Relaxed surfaces of PtGa (P213)

Miller indices refer to the conventional cell with roughly a = 4.9 Å. A slab's termination, or an adsorbate's site, needn't be the most stable one. Unless it was free, the lattice is the bulk crystal's, which may come from another functional.

A (201) slab (20 Ga and 20 Pt atoms), relaxed in r2SCAN:
40
Lattice="4.9192 0 0 0 10.9997 0 0 0 23.711" pbc="T T F"
Ga 3.047 3.839 7.085
Ga 0.575 7.059 7.224
Pt 1.876 9.224 7.313
Ga 1.85 0.79 7.406
Pt 3.068 6.349 7.421
Ga 4.374 10.056 7.375
Pt 0.595 4.554 7.645
Pt 4.361 1.678 7.782
Pt 1.951 2.587 9.304
Ga 2.981 8.163 9.28
Ga 2.014 5.309 9.568
Pt 2.945 10.775 9.616
Ga 4.422 3.49 9.698
Pt 0.473 9.034 9.845
Ga 0.433 0.592 10.016
Pt 4.466 6.139 10.027
Pt 1.981 7.035 11.449
Ga 2.891 1.592 11.519
Pt 2.888 4.179 11.766
Ga 1.999 9.701 11.798
Pt 0.429 2.421 11.945
Ga 4.459 7.899 11.913
Ga 0.431 5.008 12.192
Pt 4.441 10.565 12.262
Pt 2.007 0.46 13.684
Ga 2.892 6.007 13.695
Pt 2.933 8.566 13.866
Ga 1.963 3.11 14.013
Ga 4.474 1.291 14.143
Pt 0.486 6.825 14.095
Pt 4.411 4.013 14.407
Ga 0.522 9.437 14.431
Pt 1.902 4.922 15.929
Pt 3.055 2.046 16.066
Pt 0.608 0.251 16.29
Ga 4.31 5.81 16.305
Ga 1.914 7.544 16.336
Pt 4.336 8.376 16.398
Ga 3.035 10.541 16.487
Ga 0.588 2.761 16.626

A (210) slab (20 Ga and 20 Pt atoms), relaxed in r2SCAN:
40
Lattice="4.9192 0 0 0 10.9997 0 0 0 25.6284" pbc="T T F"
Ga 2.956 1.556 7.383
Ga 1.88 5.759 7.923
Pt 0.45 1.851 8.143
Pt 2.027 10.446 8.364
Pt 4.361 6.192 8.747
Ga 4.497 10.567 8.744
Pt 2.946 3.58 8.87
Ga 2.913 8.22 9.135
Ga 0.44 3.928 9.554
Ga 2.005 1.379 10.099
Pt 0.536 8.562 10.085
Pt 1.998 5.92 10.51
Pt 4.411 1.742 10.954
Pt 2.974 10.123 11.081
Ga 4.467 6.411 11.252
Ga 2.952 3.789 11.538
Ga 0.471 10.489 11.86
Ga 2.001 7.923 12.137
Pt 0.5 4.193 12.28
Pt 1.95 1.537 12.663
Pt 4.409 8.362 12.966
Pt 2.959 5.707 13.348
Ga 4.46 1.977 13.491
Ga 2.931 10.41 13.768
Ga 0.493 6.11 14.091
Ga 2.007 3.489 14.376
Pt 0.514 10.776 14.547
Pt 1.951 8.158 14.675
Pt 4.457 3.979 15.119
Pt 2.995 1.338 15.544
Ga 4.465 8.521 15.53
Ga 2.899 5.972 16.074
Ga 0.453 1.68 16.493
Pt 0.486 6.32 16.758
Pt 1.901 3.707 16.881
Ga 2.037 10.333 16.884
Pt 4.487 10.453 17.264
Pt 2.909 8.049 17.485
Ga 4.34 4.14 17.705
Ga 0.496 8.344 18.245
